Relaxed structures: I4/mmm WSi2(101) on R-3m PdCoO2(0001)

6 cells of WSi2(101) on 12 of PdCoO2(0001), with [10-1] along [2-1-10]; the film is strained by +1.5% and +0.3% in the plane and −0.3% along its normal. The learned potential PET-MAD placed the film on the substrate, for up to three pairs of terminations. DFT then relaxed up to 6 Å on each side of the interface, with the rest of the substrate held and the rest of the film rigid, and the same atoms of each slab alone.

The interface (24 Co, 48 O, 24 Pd, 48 Si and 24 W atoms), relaxed in r2SCAN+rVV10:
168
Lattice="-4.2255 -7.3188 0 8.4511 -4.8792 0 0 0 35.84" pbc="T T F"
O 2.818 -11.377 6.863
O -1.407 -8.938 6.863
O 1.41 -8.938 6.863
O 4.226 -8.938 6.863
O -2.816 -6.498 6.863
O 0.001 -6.498 6.863
O 2.818 -6.498 6.863
O 5.635 -6.498 6.863
O -1.407 -4.059 6.863
O 1.409 -4.059 6.863
O 4.226 -4.059 6.863
O 0.001 -1.619 6.863
Co 1.409 -10.564 7.729
Co 4.226 -10.564 7.729
Co -2.817 -8.125 7.729
Co 0 -8.125 7.729
Co 2.817 -8.125 7.729
Co 5.634 -8.125 7.729
Co -1.408 -5.685 7.729
Co 1.409 -5.685 7.729
Co 4.226 -5.685 7.729
Co 7.043 -5.685 7.729
Co 0 -3.245 7.729
Co 2.817 -3.245 7.729
O 4.227 -12.191 8.716
O 0.002 -9.751 8.716
O 2.818 -9.751 8.716
O 5.636 -9.751 8.716
O -1.407 -7.312 8.716
O 1.41 -7.312 8.716
O 4.227 -7.312 8.716
O 7.044 -7.312 8.716
O 0.002 -4.872 8.716
O 2.819 -4.872 8.716
O 5.636 -4.872 8.716
O 1.41 -2.432 8.716
Pd 0.003 -9.756 10.679
Pd 2.82 -9.756 10.679
Pd -4.223 -7.316 10.679
Pd -1.406 -7.316 10.679
Pd 1.411 -7.316 10.679
Pd 4.228 -7.316 10.679
Pd -2.814 -4.877 10.679
Pd 0.003 -4.877 10.679
Pd 2.82 -4.877 10.679
Pd 5.637 -4.877 10.679
Pd -1.406 -2.437 10.679
Pd 1.411 -2.437 10.679
O 2.832 -9.771 12.67
O -1.415 -7.31 12.655
O 1.423 -7.309 12.657
O 4.234 -7.318 12.673
O 7.045 -7.309 12.677
O -2.819 -4.883 12.673
O 0.005 -4.867 12.671
O 2.814 -4.88 12.677
O 5.641 -4.878 12.679
O 1.393 -2.451 12.672
O 4.228 -2.454 12.654
O 0.002 -0.001 12.682
Co 2.822 -11.386 13.649
Co 1.419 -8.945 13.597
Co 4.224 -8.946 13.634
Co -2.809 -6.505 13.637
Co 0.005 -6.496 13.607
Co 2.817 -6.507 13.639
Co 5.639 -6.502 13.64
Co -1.408 -4.067 13.625
Co 1.414 -4.071 13.646
Co 4.219 -4.064 13.632
Co 0 -1.625 13.645
Co 2.817 -1.635 13.597
O 0.006 -8.129 14.481
O 1.398 -10.556 14.582
O 4.227 -10.577 14.612
O -2.788 -8.142 14.585
O 2.816 -8.134 14.591
O 5.636 -8.134 14.582
O -1.4 -5.688 14.591
O 1.407 -5.702 14.619
O 4.229 -5.702 14.589
O 7.051 -5.676 14.639
O -0.015 -3.26 14.589
O 2.82 -3.248 14.6
Pd -0.046 -8.194 16.517
Pd 4.277 -10.466 16.741
Pd 5.586 -8.205 16.676
Pd 4.438 -5.682 16.676
Pd 5.631 -3.281 16.692
Pd -0.112 -3.065 16.675
Pd 1.378 -0.835 16.695
Pd 2.727 -8.09 16.761
Pd -1.341 -5.741 16.761
Pd 7.12 -5.548 16.817
Pd 2.802 -3.276 16.825
Pd 1.386 -5.715 16.874
Si 2.693 -9.793 18.42
Si 6.272 -7.025 18.447
Si -2.794 -6.628 18.421
Si 3.183 -5.341 18.475
Si 0.821 -3.967 18.477
Si -0.109 -8.322 18.66
W 5.662 -4.639 19.244
W 5.035 -9.165 19.344
W 0.188 -1.479 19.253
W 2.188 -7.503 19.441
W -0.549 -5.923 19.432
W 2.916 -3.078 19.547
Si 3.794 -11.312 20.233
Si 1.013 -9.665 20.349
Si -1.837 -8.02 20.347
Si 4.5 -6.799 20.273
Si -1.101 -3.567 20.273
Si 1.7 -5.182 20.446
Si 6.841 -6.037 21.212
Si 3.332 -8.911 21.271
Si 0.488 -7.283 21.348
Si -2.344 -5.634 21.268
Si 4.038 -4.447 21.318
Si 1.169 -2.789 21.319
W 5.621 -8.15 22.268
W 2.822 -6.544 22.323
W -0.039 -4.892 22.322
W 6.331 -3.696 22.28
W 3.507 -2.052 22.341
W 0.672 -0.428 22.281
Si 4.407 -10.254 23.267
Si 1.6 -8.639 23.281
Si -1.243 -6.997 23.28
Si 5.126 -5.787 23.269
Si 2.293 -4.156 23.29
Si -0.536 -2.518 23.269
Si 3.907 -7.866 24.257
Si 1.09 -6.24 24.257
Si 7.428 -5.02 24.257
Si -1.727 -4.613 24.257
Si 4.611 -3.393 24.257
Si 1.794 -1.767 24.257
W 2.692 -9.97 25.215
W -0.125 -8.343 25.215
W 6.213 -7.123 25.215
W -2.942 -6.717 25.215
W 3.397 -5.497 25.215
W 0.58 -3.87 25.215
Si 5.004 -9.223 26.241
Si 2.187 -7.597 26.241
Si -0.63 -5.971 26.241
Si 5.708 -4.751 26.241
Si 2.891 -3.124 26.241
Si 0.074 -1.498 26.241
Si 3.806 -11.307 27.227
Si 0.989 -9.681 27.227
Si -1.828 -8.054 27.227
Si 4.51 -6.835 27.227
Si 1.693 -5.208 27.227
Si -1.124 -3.582 27.227
W 3.289 -8.949 28.119
W 0.472 -7.322 28.119
W 6.81 -6.102 28.119
W -2.345 -5.696 28.119
W 3.993 -4.476 28.119
W 1.176 -2.85 28.119
Si 5.584 -8.235 29.029
Si 2.767 -6.609 29.029
Si -0.05 -4.982 29.029
Si 6.288 -3.762 29.029
Si 3.471 -2.136 29.029
Si 0.654 -0.51 29.029

The strained slab of I4/mmm WSi2(101) alone (48 Si and 24 W atoms), relaxed in r2SCAN+rVV10:
72
Lattice="-4.2255 -7.3188 0 8.4511 -4.8792 0 0 0 24" pbc="T T F"
Si 2.743 -9.859 6.716
Si -0.074 -8.233 6.716
Si 6.264 -7.013 6.716
Si -2.891 -6.607 6.716
Si 3.447 -5.387 6.716
Si 0.63 -3.76 6.716
W 5.03 -9.151 7.659
W 2.213 -7.525 7.659
W -0.604 -5.899 7.659
W 5.734 -4.679 7.659
W 2.917 -3.052 7.659
W 0.1 -1.426 7.659
Si 3.803 -11.276 8.522
Si 0.986 -9.65 8.522
Si -1.831 -8.023 8.522
Si 4.507 -6.803 8.522
Si 1.69 -5.177 8.522
Si -1.127 -3.551 8.522
Si 3.3 -8.895 9.516
Si 0.483 -7.268 9.516
Si 6.821 -6.048 9.516
Si -2.334 -5.642 9.516
Si 4.004 -4.422 9.516
Si 1.187 -2.796 9.516
W 5.611 -8.144 10.548
W 2.794 -6.517 10.548
W -0.023 -4.891 10.548
W 6.316 -3.671 10.548
W 3.499 -2.045 10.548
W 0.682 -0.418 10.548
Si 4.399 -10.244 11.501
Si 1.582 -8.617 11.501
Si -1.235 -6.991 11.501
Si 5.103 -5.771 11.501
Si 2.286 -4.145 11.501
Si -0.531 -2.518 11.501
Si 3.903 -7.849 12.494
Si 1.086 -6.223 12.494
Si 7.424 -5.003 12.494
Si -1.731 -4.596 12.494
Si 4.607 -3.377 12.494
Si 1.79 -1.75 12.494
W 2.689 -9.953 13.452
W -0.128 -8.326 13.452
W 6.21 -7.107 13.452
W -2.945 -6.7 13.452
W 3.393 -5.48 13.452
W 0.576 -3.854 13.452
Si 5 -9.207 14.478
Si 2.183 -7.58 14.478
Si -0.634 -5.954 14.478
Si 5.704 -4.734 14.478
Si 2.887 -3.108 14.478
Si 0.07 -1.481 14.478
Si 3.802 -11.29 15.464
Si 0.985 -9.664 15.464
Si -1.832 -8.038 15.464
Si 4.507 -6.818 15.464
Si 1.69 -5.191 15.464
Si -1.127 -3.565 15.464
W 3.285 -8.932 16.356
W 0.468 -7.306 16.356
W 6.806 -6.086 16.356
W -2.349 -5.679 16.356
W 3.989 -4.459 16.356
W 1.172 -2.833 16.356
Si 5.58 -8.218 17.266
Si 2.763 -6.592 17.266
Si -0.054 -4.965 17.266
Si 6.284 -3.746 17.266
Si 3.467 -2.119 17.266
Si 0.65 -0.493 17.266
